Relaxed structures from a DFT study of these cases:
- the reaction La(py)* + pyridine(g) → La(py)2* (py = pyridine) at a top La atom (originally bonded to 8 Cl) on LaCl3(10-10)
- the reaction La(py)2* + 3 Cl* → La vacancy + LaCl3(py)2(g) (py = pyridine) at a top La atom (originally bonded to 8 Cl) on LaCl3(10-10)
- the reaction La* + 3 Cl* → La vacancy + LaCl3(g) at a top La atom (originally bonded to 8 Cl) on LaCl3(10-10)
- the reaction La* + 3 Cl* + 2 pyridine(g) → La vacancy + LaCl3(py)2(g) (py = pyridine) at a top La atom (originally bonded to 8 Cl) on LaCl3(10-10)
- the etch reaction LaCl3(s) + 2 pyridine(g) → LaCl3(py)2(g) (py = pyridine) of bulk LaCl3 (P63/m)
- a top La atom (originally bonded to 8 Cl) carrying 1 py (py = pyridine) on LaCl3(10-10)
- a top La atom (originally bonded to 8 Cl) carrying 2 py (py = pyridine) on LaCl3(10-10)

They can include metastable forms and reference structures, such as a clean host or a free molecule. Learned potentials proposed many of the starting structures, and made any amorphous part.

A slab (C10Cl72H10La24N2), relaxed in r2SCAN+rVV10 with the first 24 atoms held:
118
Lattice="14.9225 0 0 7.4612 13.1115 0 0 0 32.5" pbc="T T F"
Cl 4.605 1.092 6.001
Cl 12.065 1.092 6
Cl 4.604 5.463 6
Cl 12.065 5.463 6
Cl 12.065 9.834 6
Cl 19.526 9.833 6.001
Cl 1.692 1.092 7.381
Cl 9.152 1.092 7.381
Cl 9.153 5.463 7.381
Cl 16.614 5.463 7.381
Cl 9.153 9.833 7.381
Cl 16.614 9.833 7.381
La 3.735 3.277 7.649
La 11.196 3.277 7.649
La 11.196 7.648 7.649
La 18.657 7.647 7.649
La 11.196 12.018 7.649
La 18.657 12.018 7.649
Cl 6.613 3.278 7.957
Cl 14.074 3.277 7.956
Cl 6.613 7.648 7.957
Cl 14.074 7.648 7.956
Cl 14.074 12.018 7.957
Cl 21.535 12.018 7.956
Cl 4.502 1.092 9.486
Cl 11.952 1.092 9.471
Cl 4.5 5.457 9.484
Cl 11.956 5.468 9.486
Cl 11.962 9.838 9.484
Cl 19.417 9.828 9.485
La 7.432 1.092 9.781
La 14.885 1.091 9.767
La 7.434 5.453 9.769
La 14.884 5.459 9.764
La 7.423 9.838 9.764
La 14.896 9.844 9.771
Cl 1.931 3.275 9.969
Cl 9.4 3.272 9.975
Cl 9.393 7.648 9.975
Cl 16.854 7.648 9.977
Cl 9.393 12.02 9.969
Cl 16.862 12.023 9.976
Cl 6.301 3.266 11.398
Cl 13.715 3.26 11.36
Cl 6.281 7.625 11.369
Cl 13.744 7.674 11.374
Cl 13.761 12.027 11.399
Cl 21.179 12.033 11.36
Cl 1.15 1.09 12.476
Cl 8.639 1.089 12.52
Cl 8.648 5.443 12.492
Cl 16.047 5.432 12.46
Cl 8.589 9.863 12.461
Cl 16.11 9.859 12.498
Cl 12.925 5.475 13.801
Cl 20.387 9.821 13.801
Cl 5.521 1.088 13.926
Cl 5.507 5.432 13.873
Cl 12.97 9.867 13.883
Cl 12.959 1.087 13.954
La 14.852 3.236 14.071
La 7.5 3.277 14.121
La 14.918 7.636 14.056
La 7.457 7.657 14.051
La 14.963 12.025 14.123
La 7.392 12.056 14.077
Cl 17.846 7.572 14.311
Cl 10.388 7.717 14.313
Cl 2.907 3.245 14.376
Cl 10.372 12.046 14.388
Cl 10.352 3.177 14.606
Cl 17.813 12.125 14.64
Cl 15.711 5.442 15.876
Cl 8.267 5.517 15.893
Cl 8.254 9.846 15.879
Cl 15.733 9.78 15.9
Cl 0.787 1.092 15.956
Cl 8.225 1.112 16.029
La 11.154 5.533 16.108
La 18.627 9.742 16.113
La 3.664 1.096 16.198
La 3.673 5.427 16.17
La 11.133 9.857 16.174
Cl 13.135 3.343 16.425
Cl 5.732 7.624 16.439
Cl 13.188 7.662 16.442
Cl 20.613 11.944 16.436
Cl 5.713 3.288 16.509
Cl 13.189 12.009 16.523
La 11.014 1.074 16.923
Cl 17.745 7.553 17.836
Cl 10.281 7.726 17.838
Cl 2.798 3.256 17.9
Cl 10.276 12.037 17.909
Cl 10.359 3.71 18.073
Cl 17.88 11.516 18.112
H 15.364 13.03 18.291
N 12.774 1.086 18.988
H 12.912 3.144 19.054
H 20.249 12.14 19.129
C 8.226 0.387 19.21
N 9.412 1.012 19.186
C 13.41 2.222 19.323
C 20.802 13.038 19.363
C 14.642 2.242 19.951
C 22.032 12.97 19.995
H 15.123 3.19 20.155
H 7.533 12.004 20.235
C 7.428 0.317 20.34
C 15.25 1.036 20.268
C 9.837 1.569 20.327
H 10.793 2.072 20.289
H 13.937 12.917 20.286
H 1.311 1.015 20.72
C 7.879 0.897 21.516
C 9.113 1.529 21.507
H 7.284 0.856 22.419
H 9.517 1.995 22.396

A slab (C10Cl72H10La24N2), relaxed in r2SCAN+rVV10 with the first 24 atoms held:
118
Lattice="14.9225 0 0 7.4612 13.1115 0 0 0 32.5" pbc="T T F"
Cl 4.605 1.092 6.001
Cl 12.065 1.092 6
Cl 4.604 5.463 6
Cl 12.065 5.463 6
Cl 12.065 9.834 6
Cl 19.526 9.833 6.001
Cl 1.692 1.092 7.381
Cl 9.152 1.092 7.381
Cl 9.153 5.463 7.381
Cl 16.614 5.463 7.381
Cl 9.153 9.833 7.381
Cl 16.614 9.833 7.381
La 3.735 3.277 7.649
La 11.196 3.277 7.649
La 11.196 7.648 7.649
La 18.657 7.647 7.649
La 11.196 12.018 7.649
La 18.657 12.018 7.649
Cl 6.613 3.278 7.957
Cl 14.074 3.277 7.956
Cl 6.613 7.648 7.957
Cl 14.074 7.648 7.956
Cl 14.074 12.018 7.957
Cl 21.535 12.018 7.956
Cl 4.503 1.097 9.486
Cl 11.95 1.093 9.473
Cl 4.505 5.456 9.484
Cl 11.954 5.466 9.478
Cl 11.958 9.843 9.488
Cl 19.418 9.821 9.489
La 7.44 1.101 9.78
La 14.877 1.103 9.763
La 7.444 5.448 9.78
La 14.878 5.458 9.771
La 7.424 9.828 9.758
La 14.891 9.837 9.768
Cl 1.926 3.28 9.971
Cl 9.411 3.277 9.972
Cl 9.401 7.64 9.974
Cl 16.851 7.639 9.974
Cl 9.384 12.03 9.97
Cl 16.864 12.022 9.974
Cl 6.321 3.276 11.405
Cl 13.692 3.275 11.381
Cl 6.313 7.601 11.38
Cl 13.725 7.654 11.37
Cl 13.771 12.048 11.384
Cl 21.166 12.032 11.354
Cl 8.616 9.849 12.43
Cl 1.103 1.133 12.467
Cl 8.684 1.126 12.514
Cl 8.685 5.414 12.537
Cl 16.02 5.43 12.476
Cl 16.102 9.826 12.464
Cl 20.414 9.765 13.776
Cl 12.978 9.882 13.828
Cl 5.541 1.124 13.901
Cl 5.55 5.422 13.911
Cl 12.913 5.489 13.91
Cl 12.904 1.085 13.968
La 7.431 12.035 14.01
La 14.82 3.272 14.122
La 7.504 7.647 14.079
La 14.892 7.642 14.061
La 14.972 12.022 14.086
La 7.526 3.26 14.154
Cl 17.841 7.551 14.299
Cl 10.381 12.108 14.3
Cl 2.896 3.273 14.369
Cl 10.406 7.735 14.354
Cl 17.877 12.009 14.465
Cl 10.337 3.245 14.887
Cl 8.26 9.897 15.81
Cl 0.767 1.087 15.91
Cl 15.699 5.46 15.903
Cl 15.74 9.798 15.866
Cl 8.296 0.965 15.958
Cl 8.301 5.546 16.007
La 18.612 9.708 16.086
La 11.147 9.958 16.129
La 3.669 1.116 16.176
La 3.673 5.429 16.174
La 11.217 5.704 16.364
Cl 20.661 11.834 16.367
Cl 5.757 3.273 16.527
Cl 13.118 3.303 16.522
Cl 5.736 7.633 16.455
Cl 13.217 7.791 16.489
Cl 13.182 12.047 16.474
La 11.27 0.902 16.582
H 8.937 3.251 17.463
Cl 17.736 7.565 17.829
Cl 10.24 12.116 17.848
Cl 2.813 3.275 17.874
Cl 10.214 8.05 17.851
Cl 17.826 11.64 17.986
C 8.96 2.812 18.451
N 9.828 1.811 18.645
N 12.816 0.863 18.843
Cl 11.217 4.985 18.898
H 20.694 11.953 18.879
H 12.494 2.9 19.064
H 7.442 4.107 19.206
C 20.919 12.904 19.338
C 13.047 2.047 19.434
C 8.113 3.29 19.435
C 9.872 1.257 19.867
H 10.572 0.443 19.999
C 21.833 12.981 20.375
C 13.944 2.212 20.477
C 8.167 2.712 20.692
H 7.411 12.082 20.71
C 14.635 1.106 20.947
C 9.066 1.676 20.91
H 14.092 3.199 20.893
H 7.523 3.061 21.489
H 15.359 1.202 21.746
H 9.145 1.189 21.872

A slab (C10Cl72H10La24N2), relaxed in r2SCAN+rVV10 with the first 24 atoms held:
118
Lattice="14.9225 0 0 7.4612 13.1115 0 0 0 32.5" pbc="T T F"
Cl 4.605 1.092 6.001
Cl 12.065 1.092 6
Cl 4.604 5.463 6
Cl 12.065 5.463 6
Cl 12.065 9.834 6
Cl 19.526 9.833 6.001
Cl 1.692 1.092 7.381
Cl 9.152 1.092 7.381
Cl 9.153 5.463 7.381
Cl 16.614 5.463 7.381
Cl 9.153 9.833 7.381
Cl 16.614 9.833 7.381
La 3.735 3.277 7.649
La 11.196 3.277 7.649
La 11.196 7.648 7.649
La 18.657 7.647 7.649
La 11.196 12.018 7.649
La 18.657 12.018 7.649
Cl 6.613 3.278 7.957
Cl 14.074 3.277 7.956
Cl 6.613 7.648 7.957
Cl 14.074 7.648 7.956
Cl 14.074 12.018 7.957
Cl 21.535 12.018 7.956
Cl 4.501 1.092 9.486
Cl 11.952 1.092 9.471
Cl 4.5 5.457 9.484
Cl 11.955 5.467 9.484
Cl 11.961 9.838 9.484
Cl 19.417 9.828 9.485
La 7.432 1.093 9.781
La 14.885 1.092 9.768
La 7.435 5.452 9.77
La 14.884 5.458 9.763
La 7.423 9.838 9.765
La 14.895 9.843 9.769
Cl 1.932 3.275 9.969
Cl 9.4 3.273 9.975
Cl 9.393 7.647 9.977
Cl 16.854 7.647 9.975
Cl 9.392 12.02 9.97
Cl 16.862 12.024 9.976
Cl 6.299 3.269 11.398
Cl 13.717 3.262 11.36
Cl 6.283 7.622 11.373
Cl 13.742 7.668 11.369
Cl 13.76 12.03 11.396
Cl 21.177 12.035 11.36
Cl 1.149 1.093 12.477
Cl 8.637 1.097 12.518
Cl 8.649 5.436 12.501
Cl 16.049 5.432 12.462
Cl 8.584 9.864 12.462
Cl 16.106 9.851 12.488
Cl 12.923 5.473 13.803
Cl 20.386 9.82 13.802
Cl 5.519 1.095 13.925
Cl 5.508 5.428 13.883
Cl 12.965 9.863 13.872
Cl 12.958 1.096 13.952
La 14.915 7.636 14.049
La 14.853 3.238 14.075
La 7.499 3.27 14.121
La 7.457 7.658 14.058
La 14.96 12.017 14.118
La 7.387 12.059 14.077
Cl 17.847 7.578 14.311
Cl 10.384 7.723 14.313
Cl 2.909 3.25 14.389
Cl 10.366 12.05 14.378
Cl 10.35 3.169 14.647
Cl 17.812 12.116 14.597
Cl 15.713 5.45 15.879
Cl 8.272 5.513 15.902
Cl 15.725 9.776 15.888
Cl 8.247 9.855 15.878
Cl 0.786 1.092 15.957
Cl 8.221 1.07 16.021
La 11.166 5.554 16.118
La 18.611 9.765 16.104
La 3.663 1.088 16.199
La 3.67 5.44 16.174
La 11.133 9.87 16.171
Cl 13.152 3.349 16.436
Cl 5.725 7.633 16.441
Cl 13.192 7.671 16.44
Cl 20.592 11.953 16.431
Cl 5.727 3.287 16.521
Cl 13.173 12.006 16.508
La 11.005 1.117 16.924
Cl 17.742 7.572 17.837
Cl 10.281 7.746 17.837
Cl 2.817 3.26 17.911
Cl 10.26 12.043 17.902
Cl 10.433 3.782 18.125
Cl 17.796 11.589 18.057
H 7.907 2.314 18.265
N 12.75 1.084 18.998
H 12.829 3.141 19.117
H 20.286 12.135 19.082
N 9.379 1.181 19.173
C 8.199 1.818 19.18
C 20.813 13.043 19.342
C 13.356 2.228 19.358
C 14.591 2.264 19.982
C 22.047 12.99 19.966
H 6.422 2.387 20.219
H 15.047 3.219 20.208
H 7.575 12.03 20.179
H 10.722 0.087 20.289
C 9.768 0.595 20.311
C 15.233 1.069 20.266
C 7.369 1.866 20.288
H 1.297 1.063 20.713
C 9.01 0.61 21.471
C 7.78 1.249 21.459
H 7.157 1.269 22.345
H 9.384 0.118 22.359

A slab (C10Cl72H10La24N2), relaxed in r2SCAN+rVV10 with the first 24 atoms held:
118
Lattice="14.9225 0 0 7.4612 13.1115 0 0 0 32.5" pbc="T T F"
Cl 4.605 1.092 6.001
Cl 12.065 1.092 6
Cl 4.604 5.463 6
Cl 12.065 5.463 6
Cl 12.065 9.834 6
Cl 19.526 9.833 6.001
Cl 1.692 1.092 7.381
Cl 9.152 1.092 7.381
Cl 9.153 5.463 7.381
Cl 16.614 5.463 7.381
Cl 9.153 9.833 7.381
Cl 16.614 9.833 7.381
La 3.735 3.277 7.649
La 11.196 3.277 7.649
La 11.196 7.648 7.649
La 18.657 7.647 7.649
La 11.196 12.018 7.649
La 18.657 12.018 7.649
Cl 6.613 3.278 7.957
Cl 14.074 3.277 7.956
Cl 6.613 7.648 7.957
Cl 14.074 7.648 7.956
Cl 14.074 12.018 7.957
Cl 21.535 12.018 7.956
Cl 4.499 1.091 9.486
Cl 11.955 1.099 9.478
Cl 4.495 5.458 9.476
Cl 11.961 5.467 9.49
Cl 11.962 9.831 9.484
Cl 19.418 9.832 9.488
La 7.431 1.095 9.772
La 14.888 1.103 9.77
La 7.429 5.456 9.768
La 14.887 5.459 9.78
La 7.42 9.832 9.759
La 14.9 9.83 9.77
Cl 1.934 3.277 9.973
Cl 9.399 3.28 9.968
Cl 9.391 7.649 9.969
Cl 16.862 7.645 9.976
Cl 9.388 12.02 9.97
Cl 16.863 12.017 9.967
Cl 6.285 3.287 11.383
Cl 13.742 3.27 11.408
Cl 6.265 7.614 11.373
Cl 13.773 7.662 11.395
Cl 13.758 12.005 11.37
Cl 21.18 12.052 11.366
Cl 8.595 9.835 12.443
Cl 1.14 1.092 12.481
Cl 8.656 1.1 12.461
Cl 16.084 5.445 12.476
Cl 8.627 5.459 12.476
Cl 16.134 9.853 12.502
Cl 20.399 9.847 13.73
Cl 5.523 1.066 13.818
Cl 12.988 5.498 13.884
Cl 13 9.835 13.879
Cl 12.959 1.107 14.014
Cl 5.514 5.425 14.009
La 7.433 12.015 14.044
La 7.467 3.289 14.097
La 14.964 3.304 14.128
La 7.441 7.631 14.066
La 14.972 7.634 14.115
La 14.95 12.04 14.061
Cl 17.875 7.535 14.331
Cl 10.389 7.685 14.335
Cl 10.395 11.991 14.314
Cl 2.929 3.265 14.447
Cl 10.421 3.314 14.451
Cl 17.841 12.094 14.596
Cl 8.333 1.133 15.847
Cl 0.785 1.002 15.863
Cl 8.263 5.506 15.912
Cl 8.258 9.876 15.852
Cl 15.746 9.878 15.926
Cl 15.789 5.477 15.95
La 18.616 9.658 15.954
La 3.698 1.056 16.139
La 11.141 5.548 16.175
La 11.153 9.855 16.157
Cl 5.765 7.765 16.433
La 11.242 1.238 16.465
Cl 5.766 3.079 16.494
Cl 13.214 3.428 16.53
Cl 13.206 7.686 16.487
Cl 13.224 12.026 16.478
La 3.832 5.374 16.628
Cl 20.473 11.874 16.58
Cl 10.275 7.728 17.844
Cl 17.674 7.869 17.841
H 14.329 0.833 17.918
Cl 2.697 2.955 17.902
Cl 10.19 3.481 17.92
Cl 10.29 11.985 17.86
N 17.343 12.87 18.333
H 8.34 1.131 18.445
H 18.819 11.435 18.486
C 8.683 0.161 18.782
N 12.522 1.225 18.842
C 17.804 11.689 18.782
C 13.853 1.069 18.86
Cl 4.994 5.422 18.943
C 17.083 10.856 19.619
C 15.359 12.504 19.629
H 0.77 1.082 19.942
H 17.502 9.906 19.923
H 14.395 12.881 19.944
C 14.619 1.207 20.005
C 11.915 1.525 19.999
H 10.842 1.665 19.96
C 15.824 11.265 20.038
H 15.226 10.631 20.681
C 13.981 1.514 21.197
C 12.602 1.672 21.192
H 14.548 1.634 22.112
H 12.059 1.92 22.094

A molecule (C10Cl3H10LaN2), relaxed in r2SCAN+rVV10:
26
C10Cl3H10LaN2
La -0.137 0.153 -0.327
Cl -1.053 1.195 -2.552
Cl -1.335 -2.092 0.469
Cl 1.867 1.482 0.824
N -1.741 1.421 1.372
C -2.944 0.918 1.681
C -3.857 1.6 2.468
C -3.512 2.852 2.957
C -2.267 3.376 2.643
C -1.411 2.63 1.849
H -3.162 -0.069 1.288
H -4.815 1.151 2.692
H -4.203 3.41 3.577
H -1.955 4.346 3.006
H -0.422 2.991 1.588
N 1.733 -1.417 -1.386
C 1.436 -2.661 -1.79
C 2.348 -3.466 -2.453
C 3.617 -2.966 -2.709
C 3.929 -1.681 -2.291
C 2.961 -0.94 -1.633
H 0.437 -3.011 -1.554
H 2.063 -4.464 -2.757
H 4.353 -3.571 -3.224
H 4.907 -1.253 -2.466
H 3.162 0.063 -1.274
